Relaxed structures from a DFT study of the Σ5 (210)[001] symmetric tilt grain boundary in bcc W

They can include metastable forms and reference structures, such as a clean host or a free molecule. Learned potentials proposed many of the starting structures, and made any amorphous part.

One form of the boundary (W68), relaxed in r2SCAN:
68
Lattice="6.338 0 0 0 7.0861 0 0 0 24.8467" pbc="T T T"
W 0.075 6.374 0.241
W 3.24 6.376 0.243
W 1.664 1.433 0.994
W 4.835 1.437 0.998
W 0.059 3.519 1.753
W 3.229 3.526 1.754
W 1.648 5.688 2.307
W 4.817 5.669 2.312
W 0.118 0.759 3.08
W 3.312 0.776 3.089
W 1.609 2.851 3.965
W 0 5.224 4.367
W 3.169 5.263 4.367
W 4.729 2.851 4.768
W 3.026 0.776 5.644
W 6.22 0.759 5.654
W 1.521 5.669 6.421
W 4.69 5.688 6.426
W 3.109 3.526 6.979
W 6.279 3.519 6.98
W 1.503 1.437 7.735
W 4.674 1.433 7.739
W 3.098 6.376 8.49
W 6.263 6.374 8.492
W 1.514 4.238 9.158
W 4.682 4.239 9.159
W 3.099 2.133 9.864
W 6.269 2.134 9.862
W 1.515 0 10.578
W 4.683 0 10.578
W 3.099 4.953 11.292
W 6.269 4.953 11.295
W 1.514 2.848 11.998
W 4.682 2.847 11.997
W 3.098 0.71 12.666
W 6.263 0.712 12.664
W 1.503 5.649 13.422
W 4.674 5.653 13.417
W 3.109 3.561 14.178
W 6.279 3.567 14.177
W 1.521 1.417 14.736
W 4.69 1.399 14.731
W 3.026 6.31 15.512
W 6.22 6.327 15.503
W 4.729 4.235 16.388
W 3.169 1.823 16.79
W 0 1.862 16.79
W 1.609 4.235 17.192
W 0.118 6.327 18.077
W 3.312 6.31 18.068
W 1.648 1.399 18.849
W 4.817 1.417 18.844
W 0.059 3.567 19.403
W 3.229 3.561 19.402
W 4.835 5.649 20.158
W 1.664 5.653 20.163
W 0.075 0.712 20.916
W 3.24 0.71 20.914
W 1.656 2.847 21.583
W 4.824 2.848 21.582
W 0.069 4.953 22.285
W 3.239 4.953 22.288
W 1.655 0 23.002
W 4.822 0 23.002
W 0.069 2.134 23.718
W 3.239 2.133 23.716
W 1.656 4.239 24.421
W 4.824 4.238 24.422

One form of the boundary (W40), relaxed in r2SCAN:
{"group": "P2_1", "cell": {"a": 3.169, "b": 29.044, "c": 7.086, "beta": 90.0}, "sites": [["W", "2a", 0.176, 0.2381, 0.4442], ["W", "2a", 0.2118, 0.5795, 0.6716], ["W", "2a", 0.2143, 0.3366, 0.6685], ["W", "2a", 0.2145, 0.4324, 0.8707], ["W", "2a", 0.2153, 0.4813, 0.4702], ["W", "2a", 0.2154, 0.5303, 0.0677], ["W", "2a", 0.2169, 0.3836, 0.2693], ["W", "2a", 0.2177, 0.6246, 0.2704], ["W", "2a", 0.2234, 0.2832, 0.0749], ["W", "2a", 0.2328, 0.6842, 0.8722], ["W", "2a", 0.2555, 0.1953, 0.798], ["W", "2a", 0.277, 0.7662, 0.2313], ["W", "2a", 0.2835, 0.1052, 0.0335], ["W", "2a", 0.2835, 0.8592, 0.0281], ["W", "2a", 0.2853, 0.0064, 0.2296], ["W", "2a", 0.2853, 0.9089, 0.43], ["W", "2a", 0.2861, 0.0535, 0.6309], ["W", "2a", 0.2863, 0.9571, 0.831], ["W", "2a", 0.2935, 0.8113, 0.6323], ["W", "2a", 0.3088, 0.1518, 0.4251]]}

One form of the boundary (W34), relaxed in r2SCAN:
{"group": "P2_1", "cell": {"a": 3.169, "b": 24.795, "c": 7.086, "beta": 90.0}, "sites": [["W", "2a", 0.0052, 0.211, 0.7485], ["W", "2a", 0.028, 0.608, 0.9755], ["W", "2a", 0.0343, 0.3167, 0.9839], ["W", "2a", 0.0355, 0.4902, 0.7817], ["W", "2a", 0.0375, 0.4327, 0.1793], ["W", "2a", 0.0378, 0.3771, 0.5811], ["W", "2a", 0.038, 0.5453, 0.3814], ["W", "2a", 0.0602, 0.262, 0.3756], ["W", "2a", 0.0781, 0.6607, 0.6069], ["W", "2a", 0.4543, 0.075, 0.3175], ["W", "2a", 0.4605, 0.8464, 0.7216], ["W", "2a", 0.4628, 0.9041, 0.1173], ["W", "2a", 0.4635, 0.9609, 0.5198], ["W", "2a", 0.4644, 0.0188, 0.9215], ["W", "2a", 0.4668, 0.7937, 0.3201], ["W", "2a", 0.472, 0.1279, 0.7179], ["W", "2a", 0.4825, 0.7237, 0.922]]}

One form of the boundary (W36), relaxed in r2SCAN:
{"group": "P222_1", "cell": {"a": 3.169, "b": 7.086, "c": 26.202}, "sites": [["W", "2b", 0.1673, 0.5, 0.5], ["W", "2d", 0.5, 0.2245, 0.25], ["W", "4e", 0.1469, 0.3027, 0.3374], ["W", "4e", 0.1675, 0.1005, 0.4467], ["W", "4e", 0.1707, 0.3041, 0.6086], ["W", "4e", 0.1988, 0.0975, 0.709], ["W", "4e", 0.3098, 0.4048, 0.8054], ["W", "4e", 0.329, 0.4008, 0.0817], ["W", "4e", 0.3296, 0.0023, 0.1328], ["W", "4e", 0.3304, 0.2016, 0.9727]]}

One form of the boundary (W72), relaxed in r2SCAN:
72
Lattice="3.169 0 0 0 14.1721 0 0 0 26.2153" pbc="T T T"
W 0.947 0.012 0.433
W 0.947 7.074 0.381
W 2.528 2.123 1.142
W 2.527 9.19 1.107
W 0.944 4.253 1.807
W 0.949 11.342 1.789
W 2.52 6.376 2.525
W 2.535 13.484 2.562
W 0.935 8.482 3.219
W 0.942 1.399 3.313
W 2.531 10.633 3.847
W 2.518 3.565 3.92
W 0.986 5.72 4.633
W 1.012 12.751 4.649
W 2.491 7.813 5.448
W 2.457 0.651 5.604
W 0.863 10.012 5.885
W 0.881 2.904 5.955
W 2.712 5.29 6.808
W 0.457 12.376 7.113
W 2.306 2.926 8.036
W 2.288 9.99 7.967
W 0.712 7.737 8.317
W 0.678 0.727 8.473
W 2.157 5.665 9.273
W 2.183 12.806 9.288
W 0.651 10.651 10.001
W 0.638 3.547 10.074
W 2.227 8.485 10.608
W 2.234 1.396 10.703
W 0.634 6.398 11.359
W 0.649 13.462 11.396
W 2.22 4.255 12.132
W 2.225 11.339 12.114
W 0.642 2.104 12.814
W 0.641 9.209 12.779
W 2.222 7.098 13.488
W 2.222 14.16 13.541
W 0.642 4.982 14.214
W 0.641 12.049 14.25
W 2.22 2.831 14.897
W 2.225 9.919 14.915
W 0.649 7.796 15.633
W 0.634 0.688 15.669
W 2.234 5.69 16.326
W 2.227 12.774 16.421
W 0.638 3.539 16.955
W 0.651 10.607 17.028
W 2.183 8.453 17.741
W 2.157 1.421 17.756
W 0.678 6.359 18.556
W 0.712 13.521 18.712
W 2.306 4.161 18.993
W 2.288 11.268 19.062
W 0.457 8.883 19.916
W 2.712 1.797 20.22
W 0.881 4.182 21.074
W 0.863 11.247 21.144
W 2.457 6.435 21.425
W 2.491 13.445 21.581
W 0.986 1.366 22.396
W 1.012 8.507 22.38
W 2.518 3.521 23.109
W 2.531 10.625 23.182
W 0.942 5.688 23.716
W 0.935 12.776 23.81
W 2.52 0.71 24.503
W 2.535 7.774 24.467
W 0.944 2.833 25.222
W 0.949 9.917 25.24
W 2.528 4.963 25.887
W 2.527 12.069 25.922

The boundary's supercell (W136), relaxed in r2SCAN:
136
Lattice="6.338 7.0861 0 -6.338 7.0861 0 0 0 24.8467" pbc="T T T"
W -3.115 6.375 0.24
W 0.057 6.374 0.238
W 3.223 6.375 0.24
W 0.057 13.46 0.238
W -4.694 8.518 0.995
W -1.523 8.526 1
W 1.644 8.518 0.994
W 4.815 8.526 1
W -3.124 3.527 1.754
W 0.044 3.522 1.754
W -3.124 10.613 1.754
W 0.044 10.608 1.754
W -4.706 5.684 2.305
W -1.537 5.67 2.31
W 1.631 5.684 2.305
W 4.801 5.67 2.31
W 0.092 0.764 3.078
W -3.065 7.862 3.085
W 0.092 7.85 3.078
W 3.273 7.862 3.084
W 1.605 2.851 3.971
W 1.604 9.937 3.971
W -3.17 5.279 4.366
W 0.001 5.251 4.366
W 3.168 5.279 4.366
W 0.001 12.337 4.366
W -1.605 2.852 4.76
W -1.604 9.938 4.76
W -3.273 7.864 5.647
W 3.066 7.864 5.647
W -0.092 0.766 5.654
W -0.092 7.852 5.653
W -4.801 5.673 6.422
W -1.632 5.687 6.426
W 1.537 5.673 6.422
W 4.707 5.687 6.426
W -0.043 3.525 6.978
W 3.124 3.53 6.978
W -0.044 10.611 6.978
W 3.124 10.616 6.978
W -4.815 8.528 7.731
W -1.644 8.521 7.737
W 1.523 8.529 7.731
W 4.694 8.521 7.737
W -3.223 6.378 8.492
W -0.057 6.376 8.493
W 3.115 6.378 8.492
W -0.057 13.462 8.493
W -1.638 4.241 9.159
W 1.532 4.242 9.159
W -1.638 11.327 9.159
W 1.532 11.328 9.159
W -0.052 2.136 9.86
W -3.221 9.222 9.862
W -0.052 9.222 9.86
W 3.117 9.222 9.862
W -4.805 7.088 10.577
W -1.636 7.088 10.577
W 1.533 7.088 10.577
W 4.702 7.088 10.577
W -3.221 4.954 11.293
W -0.052 4.953 11.295
W 3.117 4.954 11.293
W -0.052 12.039 11.295
W -1.638 2.848 11.996
W 1.532 2.847 11.996
W -1.638 9.934 11.996
W 1.532 9.933 11.996
W -0.057 0.713 12.662
W -3.223 7.798 12.663
W -0.057 7.799 12.662
W 3.115 7.797 12.663
W -4.815 5.647 13.424
W 1.523 5.647 13.424
W -1.644 5.654 13.418
W 4.694 5.654 13.418
W -0.044 3.564 14.178
W 3.124 3.559 14.177
W -0.044 10.65 14.177
W 3.124 10.645 14.177
W -4.801 8.502 14.733
W -1.631 8.488 14.729
W 1.537 8.502 14.733
W 4.706 8.488 14.729
W -3.273 6.31 15.508
W -0.092 6.322 15.501
W 3.065 6.31 15.508
W -0.092 13.408 15.502
W -1.604 4.235 16.395
W -1.605 11.321 16.394
W -0.001 1.835 16.789
W -3.168 8.893 16.789
W -0.001 8.921 16.789
W 3.17 8.894 16.789
W 1.604 4.234 17.183
W 1.605 11.32 17.184
W -3.066 6.308 18.07
W 0.092 6.32 18.076
W 3.273 6.308 18.071
W 0.092 13.406 18.077
W -4.707 8.486 18.849
W -1.537 8.499 18.845
W 1.632 8.486 18.849
W 4.801 8.499 18.845
W -3.124 3.556 19.401
W 0.044 3.561 19.401
W -3.124 10.642 19.401
W 0.043 10.647 19.401
W -1.523 5.644 20.154
W 4.815 5.644 20.155
W -4.694 5.651 20.161
W 1.644 5.651 20.16
W 0.057 0.71 20.917
W -3.115 7.795 20.915
W 0.057 7.796 20.917
W 3.223 7.795 20.915
W -1.532 2.844 21.582
W 1.638 2.845 21.583
W -1.532 9.93 21.582
W 1.638 9.931 21.583
W -3.117 4.951 22.285
W 0.052 4.95 22.284
W 3.221 4.951 22.285
W 0.052 12.036 22.284
W -4.702 7.085 23.001
W -1.533 7.085 23.001
W 1.636 7.085 23.001
W 4.805 7.085 23.001
W 0.052 2.133 23.718
W -3.117 9.219 23.717
W 0.052 9.219 23.718
W 3.221 9.219 23.717
W -1.532 4.239 24.42
W 1.638 4.238 24.419
W -1.532 11.325 24.42
W 1.638 11.324 24.419

The boundary's supercell (W138), relaxed in r2SCAN:
138
Lattice="6.338 7.0861 0 -6.338 7.0861 0 0 0 24.8467" pbc="T T T"
W -3.154 6.718 0.291
W 0.011 6.725 0.295
W 3.182 6.729 0.317
W 0.018 13.813 0.31
W -1.571 1.786 1.048
W 1.592 1.792 1.015
W -1.57 8.878 1.003
W 1.607 8.87 1.035
W 3.177 3.899 1.748
W -3.151 3.857 1.79
W 0.001 3.874 1.764
W 0.027 10.967 1.758
W -4.712 6.021 2.401
W -1.59 6.021 2.398
W 1.571 6.029 2.387
W 4.781 6.037 2.387
W -3.156 8.201 2.985
W -0.014 8.171 3.037
W 0.066 1.071 3.093
W 3.173 8.114 3.189
W 1.561 3.188 3.991
W -1.553 10.294 3.959
W -1.601 3.115 4.072
W 1.638 10.223 4.05
W -0.038 5.379 4.447
W 3.159 5.433 4.413
W 0.054 12.483 4.431
W -3.151 5.363 4.469
W -1.755 7.816 5.198
W -4.34 7.831 5.32
W 0.748 7.866 5.499
W -0.516 0.742 5.601
W 3.257 7.816 5.787
W -4.802 5.412 6.539
W -1.565 5.428 6.547
W 1.619 5.371 6.509
W 4.726 5.362 6.496
W -3.162 10.192 6.886
W -0.054 10.236 6.924
W 0.024 3.183 6.963
W 3.145 10.296 7.008
W -1.572 8.12 7.786
W -4.831 8.149 7.85
W 1.589 8.179 7.945
W 4.737 8.197 7.97
W -3.194 6.037 8.58
W 0.015 6.029 8.57
W 3.169 6.019 8.563
W -0.044 13.106 8.569
W -1.591 3.896 9.213
W 1.584 3.87 9.191
W -1.606 10.945 9.178
W 1.558 10.973 9.212
W -0.006 1.788 9.949
W -3.182 8.867 9.912
W -0.024 8.877 9.931
W 3.155 8.879 9.96
W -1.596 6.728 10.645
W -4.773 6.727 10.657
W 1.575 6.722 10.665
W 4.739 6.72 10.673
W -3.186 4.602 11.346
W -0.018 4.594 11.325
W 3.159 4.586 11.321
W -0.01 11.681 11.33
W -1.599 9.571 12.044
W -1.598 2.497 12.067
W 1.577 2.488 12.051
W 1.565 9.581 12.063
W -0.018 0.359 12.734
W -3.182 7.444 12.74
W -0.011 7.448 12.719
W 3.154 7.454 12.715
W 1.57 5.294 13.426
W -1.592 12.38 13.438
W -1.607 5.302 13.459
W 1.571 12.386 13.471
W -0.027 3.205 14.181
W -3.177 10.273 14.172
W -0.001 10.298 14.188
W 3.151 10.315 14.214
W -4.781 8.135 14.811
W -1.571 8.143 14.81
W 1.59 8.151 14.821
W 4.712 8.151 14.825
W 3.156 5.971 15.408
W 0.014 6.001 15.46
W -0.066 13.101 15.516
W -3.173 6.059 15.612
W 1.553 3.878 16.382
W -1.561 10.984 16.415
W -1.638 3.949 16.473
W 1.601 11.057 16.496
W -3.159 8.739 16.837
W -0.054 1.689 16.854
W 0.038 8.793 16.871
W 3.151 8.809 16.893
W 1.755 6.356 17.621
W 4.34 6.341 17.743
W -0.748 6.307 17.922
W 0.516 13.43 18.025
W -3.257 6.356 18.211
W -4.726 8.81 18.92
W -1.619 8.801 18.933
W 1.565 8.744 18.97
W 4.802 8.76 18.963
W 0.054 3.936 19.347
W 3.162 3.98 19.31
W -3.145 3.876 19.431
W -0.024 10.989 19.387
W 1.572 6.052 20.21
W 4.831 6.023 20.273
W -4.737 5.975 20.393
W -1.589 5.993 20.368
W 0.044 1.066 20.993
W -0.015 8.143 20.993
W 3.194 8.135 21.003
W -3.169 8.153 20.986
W -1.558 3.2 21.636
W 1.606 3.227 21.601
W -1.584 10.302 21.615
W 1.591 10.276 21.637
W 3.182 5.305 22.336
W -3.155 5.293 22.383
W 0.024 5.296 22.354
W 0.006 12.384 22.372
W 1.596 7.444 23.068
W 4.773 7.445 23.08
W -4.739 7.452 23.096
W -1.575 7.451 23.088
W -3.159 9.586 23.744
W 0.018 9.578 23.749
W 0.01 2.491 23.754
W 3.186 9.57 23.77
W -1.565 4.592 24.486
W 1.599 4.601 24.468
W -1.577 11.684 24.474
W 1.598 11.675 24.491

The cleaved cell (W68), relaxed in r2SCAN:
68
Lattice="6.338 0 0 0 7.0861 0 0 0 37.8467" pbc="T T F"
W 4.761 5.537 6.939
W 3.19 3.525 7.527
W 6.333 3.526 7.527
W 4.761 1.482 8.111
W 1.592 1.445 8.171
W 0.001 6.357 8.787
W 3.182 6.357 8.787
W 1.592 4.255 9.528
W 4.76 4.215 9.574
W 0.013 2.097 10.237
W 3.171 2.096 10.237
W 4.76 7.054 10.896
W 1.592 7.044 10.952
W 0.008 4.933 11.669
W 3.176 4.932 11.669
W 1.591 2.83 12.359
W 4.76 2.812 12.376
W 0.005 0.686 13.023
W 3.175 0.686 13.024
W 1.588 5.623 13.8
W 4.757 5.639 13.766
W 0.008 3.539 14.544
W 3.179 3.538 14.546
W 1.592 1.4 15.088
W 4.761 1.375 15.099
W 3.149 6.295 15.872
W 6.334 6.299 15.867
W 4.771 4.222 16.748
W 0.029 1.802 17.155
W 3.19 1.788 17.154
W 1.619 4.218 17.559
W 0.051 6.303 18.435
W 3.242 6.293 18.442
W 1.627 1.386 19.213
W 4.796 1.406 19.207
W 0.039 3.549 19.762
W 3.211 3.547 19.755
W 1.63 5.644 20.53
W 4.801 5.635 20.521
W 0.045 0.695 21.274
W 3.21 0.701 21.28
W 1.625 2.834 21.942
W 4.795 2.836 21.945
W 0.041 4.948 22.645
W 3.208 4.947 22.638
W 1.625 7.077 23.379
W 4.795 7.071 23.371
W 0.04 2.123 24.056
W 3.211 2.13 24.073
W 1.623 4.245 24.779
W 4.796 4.246 24.786
W 0.041 6.375 25.489
W 3.209 6.359 25.478
W 1.623 1.413 26.191
W 4.795 1.41 26.189
W 0.04 3.527 26.885
W 3.208 3.531 26.93
W 1.619 5.652 27.613
W 4.798 5.653 27.617
W 0.038 0.73 28.316
W 3.208 0.694 28.279
W 1.628 2.837 29.063
W 4.786 2.836 29.061
W 0.038 5 29.674
W 3.208 5.049 29.727
W 1.639 0.01 30.315
W 4.779 0.009 30.317
W 3.208 2.029 30.908

The cleaved cell (W68), relaxed in r2SCAN:
68
Lattice="6.338 0 0 0 7.0861 0 0 0 37.8467" pbc="T T F"
W 3.157 4.886 7.236
W 6.32 4.886 7.236
W 1.57 2.899 7.816
W 4.739 2.896 7.812
W 3.153 0.775 8.479
W 6.324 0.775 8.479
W 1.57 5.7 9.129
W 4.739 5.695 9.136
W 3.154 3.552 9.906
W 6.324 3.552 9.906
W 1.57 1.424 10.565
W 4.739 1.424 10.562
W 3.154 6.387 11.299
W 6.323 6.387 11.299
W 1.569 4.274 12.002
W 4.738 4.269 12.008
W 3.153 2.151 12.713
W 6.324 2.152 12.712
W 1.57 0.02 13.408
W 4.739 0.026 13.398
W 3.156 4.979 14.14
W 6.322 4.98 14.141
W 1.569 2.87 14.833
W 4.739 2.865 14.837
W 3.155 0.733 15.505
W 6.32 0.733 15.504
W 4.735 5.679 16.248
W 1.566 5.669 16.26
W 3.156 3.586 17.021
W 6.326 3.587 17.021
W 1.571 1.443 17.571
W 4.74 1.423 17.571
W 3.125 6.337 18.346
W 6.314 6.342 18.344
W 4.75 4.268 19.222
W 0.003 1.847 19.631
W 3.175 1.838 19.631
W 1.597 4.266 20.034
W 0.031 6.342 20.917
W 3.224 6.337 20.915
W 1.607 1.42 21.69
W 4.776 1.439 21.692
W 0.022 3.585 22.244
W 3.19 3.584 22.244
W 1.611 5.675 23.014
W 4.781 5.665 23.006
W 0.027 0.727 23.756
W 3.192 0.727 23.755
W 1.608 2.866 24.426
W 4.777 2.869 24.432
W 0.024 4.973 25.126
W 3.191 4.973 25.127
W 4.777 0.011 25.848
W 1.608 0.016 25.856
W 0.022 2.136 26.544
W 3.194 2.136 26.543
W 1.608 4.249 27.276
W 4.777 4.253 27.282
W 0.023 6.378 27.941
W 3.193 6.378 27.941
W 1.608 1.44 28.715
W 4.776 1.44 28.713
W 0.021 3.597 29.367
W 3.193 3.597 29.367
W 1.607 5.721 30.032
W 4.776 5.727 30.035
W 0.026 0.621 30.61
W 3.189 0.621 30.611

One form of the boundary (W138), relaxed in r2SCAN:
138
Lattice="6.338 7.0861 0 -6.338 7.0861 0 0 0 25.0597" pbc="T T T"
W -3.15 6.718 0.294
W 0.013 6.724 0.294
W 3.183 6.729 0.317
W 0.022 13.812 0.315
W 1.592 1.79 1.026
W -1.569 8.875 1.009
W 1.611 8.868 1.036
W -1.568 1.783 1.055
W -3.146 3.859 1.797
W 0.005 3.872 1.776
W 3.177 3.898 1.756
W 0.029 10.971 1.766
W -4.707 6.02 2.418
W -1.581 6.019 2.416
W 1.571 6.025 2.404
W 4.778 6.034 2.4
W -3.149 8.196 3.019
W -0.001 8.174 3.048
W 0.071 1.063 3.134
W 3.165 8.114 3.205
W 1.559 3.183 4.02
W -1.557 10.294 3.97
W -1.591 3.104 4.092
W 1.642 10.233 4.055
W -3.143 5.36 4.503
W -0.032 5.374 4.489
W 3.151 5.427 4.451
W 0.05 12.497 4.463
W -1.686 7.816 5.225
W -4.258 7.84 5.402
W 0.822 7.89 5.515
W -0.434 0.748 5.682
W 3.322 7.82 5.817
W -4.807 5.402 6.591
W -1.579 5.428 6.606
W 1.618 5.381 6.571
W 4.734 5.36 6.55
W -3.157 10.197 6.963
W -0.057 10.226 6.991
W 0.02 3.187 7.052
W 3.133 10.288 7.079
W -1.593 8.108 7.841
W -4.823 8.154 7.934
W 1.589 8.169 7.999
W 4.739 8.197 8.041
W 0.008 6.027 8.648
W 3.173 6.019 8.637
W -0.043 13.104 8.643
W -3.201 6.03 8.658
W -1.597 3.897 9.299
W 1.582 3.873 9.277
W -1.606 10.942 9.256
W 1.555 10.969 9.296
W -0.01 1.785 10.038
W -3.182 8.866 10.003
W -0.026 8.873 10.013
W 3.151 8.875 10.044
W -1.6 6.727 10.735
W -4.776 6.726 10.751
W 1.573 6.721 10.753
W 4.737 6.718 10.765
W -3.192 4.6 11.444
W -0.02 4.592 11.425
W 3.158 4.588 11.419
W -0.014 11.682 11.432
W -1.6 9.571 12.143
W -1.603 2.496 12.168
W 1.574 2.489 12.151
W 1.562 9.58 12.162
W -0.022 0.36 12.844
W -3.183 7.443 12.846
W -0.013 7.449 12.824
W 3.15 7.454 12.824
W 1.569 5.297 13.539
W -1.611 5.304 13.566
W -1.592 12.382 13.556
W 1.568 12.389 13.585
W -0.029 3.201 14.296
W -3.177 10.274 14.286
W -0.005 10.3 14.306
W 3.146 10.314 14.327
W -4.778 8.138 14.93
W -1.571 8.148 14.934
W 1.581 8.153 14.946
W 4.707 8.152 14.947
W 3.149 5.976 15.548
W 0.001 5.998 15.578
W -3.165 6.058 15.734
W -0.071 13.109 15.664
W 1.557 3.878 16.5
W -1.559 10.989 16.55
W -1.642 3.94 16.585
W 1.591 11.068 16.622
W -0.05 1.675 16.992
W -3.151 8.745 16.981
W 0.032 8.798 17.019
W 3.143 8.812 17.033
W 1.686 6.356 17.755
W 4.258 6.332 17.932
W -0.822 6.283 18.045
W 0.434 13.424 18.211
W -3.322 6.352 18.347
W 1.579 8.744 19.136
W -4.734 8.812 19.08
W -1.618 8.791 19.1
W 4.807 8.77 19.121
W 0.057 3.947 19.521
W 3.157 3.975 19.493
W -3.133 3.884 19.609
W -0.02 10.985 19.582
W 1.593 6.064 20.371
W -1.589 6.003 20.529
W 4.823 6.019 20.464
W -4.739 5.975 20.571
W 0.043 1.068 21.173
W -0.008 8.145 21.178
W 3.201 8.142 21.188
W -3.173 8.153 21.167
W -1.555 3.203 21.826
W 1.606 3.23 21.786
W -1.582 10.299 21.807
W 1.597 10.275 21.829
W 0.026 5.299 22.543
W 3.182 5.306 22.533
W -3.151 5.297 22.574
W 0.01 12.387 22.568
W 1.6 7.445 23.265
W 4.776 7.446 23.281
W -4.737 7.454 23.295
W -1.573 7.451 23.283
W -3.158 9.584 23.949
W 0.014 2.49 23.961
W 0.02 9.58 23.955
W 3.192 9.572 23.973
W -1.562 4.592 24.692
W 1.6 4.601 24.673
W -1.574 11.683 24.681
W 1.603 11.676 24.698

The boundary's supercell (W146), relaxed in r2SCAN:
146
Lattice="12.676 0 0 0 7.0861 0 0 0 26.4684" pbc="T T T"
W 5.571 0.005 0.205
W 8.739 0.004 0.227
W 2.401 7.083 0.252
W 11.909 7.082 0.275
W 7.154 2.117 0.941
W 0.816 2.117 0.985
W 3.987 2.115 0.954
W 10.324 2.119 0.972
W 2.404 4.246 1.648
W 5.57 4.246 1.593
W 8.738 4.248 1.617
W 11.91 4.245 1.673
W 3.98 6.384 2.346
W 7.154 6.388 2.324
W 0.816 6.378 2.398
W 10.333 6.383 2.374
W 2.401 1.387 3.11
W 5.57 1.401 3.068
W 8.738 1.398 3.086
W 11.91 1.38 3.146
W 4.004 3.534 3.737
W 7.14 3.548 3.721
W 0.824 3.529 3.765
W 10.307 3.534 3.753
W 5.569 5.694 4.334
W 8.724 5.679 4.37
W 2.451 5.659 4.459
W 11.905 5.63 4.557
W 3.96 0.681 5.346
W 7.176 0.714 5.301
W 0.794 0.614 5.429
W 10.355 0.65 5.399
W 2.416 2.892 5.802
W 5.569 2.862 5.789
W 8.704 2.906 5.797
W 11.882 2.932 5.82
W 7.004 5.32 6.541
W 4.429 5.327 6.711
W 9.505 5.437 6.858
W 1.905 5.329 7
W 12.006 5.32 7.174
W 0.769 2.862 7.925
W 3.922 2.892 7.912
W 7.133 2.931 7.894
W 10.31 2.905 7.917
W 5.543 0.614 8.285
W 8.659 0.65 8.315
W 2.378 0.68 8.367
W 11.839 0.714 8.413
W 7.109 5.63 9.158
W 3.886 5.658 9.254
W 10.289 5.679 9.345
W 0.769 5.693 9.38
W 5.514 3.529 9.949
W 2.334 3.533 9.977
W 8.707 3.533 9.961
W 11.873 3.547 9.993
W 0.768 1.4 10.647
W 3.937 1.386 10.603
W 7.104 1.379 10.568
W 10.276 1.397 10.628
W 5.522 6.377 11.315
W 8.681 6.382 11.34
W 2.358 6.383 11.368
W 11.86 6.387 11.39
W 7.104 4.244 12.041
W 0.768 4.245 12.121
W 3.934 4.245 12.066
W 10.276 4.247 12.097
W 5.522 2.116 12.729
W 8.69 2.118 12.742
W 2.351 2.114 12.759
W 11.86 2.116 12.773
W 7.105 7.081 13.439
W 0.767 0.004 13.509
W 10.275 0.003 13.486
W 3.937 7.082 13.462
W 2.352 4.967 14.207
W 5.522 4.969 14.175
W 8.689 4.971 14.189
W 11.86 4.969 14.219
W 7.105 2.841 14.827
W 0.766 2.841 14.907
W 3.938 2.838 14.851
W 10.272 2.84 14.882
W 2.343 0.703 15.609
W 5.522 0.698 15.558
W 8.696 0.702 15.58
W 11.86 0.708 15.633
W 3.938 5.688 16.321
W 7.106 5.685 16.302
W 10.274 5.699 16.345
W 0.766 5.706 16.381
W 5.536 3.538 16.956
W 2.369 3.552 16.987
W 8.672 3.552 16.971
W 11.852 3.557 16.999
W 3.951 1.407 17.604
W 7.107 1.392 17.568
W 10.225 1.427 17.693
W 0.771 1.456 17.791
W 5.5 6.372 18.535
W 2.321 6.437 18.633
W 8.716 6.405 18.581
W 11.882 6.472 18.663
W 3.972 4.18 19.032
W 7.107 4.224 19.023
W 10.26 4.194 19.036
W 0.794 4.154 19.054
W 5.672 1.766 19.775
W 8.247 1.759 19.946
W 3.171 1.649 20.092
W 10.771 1.757 20.234
W 0.67 1.766 20.408
W 5.543 4.155 21.129
W 8.754 4.194 21.146
W 2.366 4.181 21.151
W 11.907 4.224 21.159
W 4.017 6.436 21.549
W 7.133 6.472 21.519
W 0.837 6.372 21.647
W 10.298 6.406 21.601
W 5.567 1.457 22.392
W 8.79 1.428 22.488
W 2.387 1.407 22.579
W 11.907 1.393 22.614
W 0.802 3.539 23.227
W 3.969 3.553 23.195
W 7.162 3.557 23.183
W 10.342 3.553 23.211
W 5.572 5.707 23.802
W 8.739 5.7 23.838
W 2.4 5.689 23.862
W 11.908 5.686 23.881
W 7.154 0.709 24.549
W 0.816 0.699 24.624
W 3.995 0.704 24.574
W 10.318 0.703 24.602
W 2.4 2.839 25.332
W 5.572 2.842 25.276
W 8.742 2.841 25.301
W 11.908 2.842 25.355
W 0.816 4.97 26.008
W 3.986 4.968 25.976
W 7.154 4.97 25.963
W 10.325 4.972 25.994
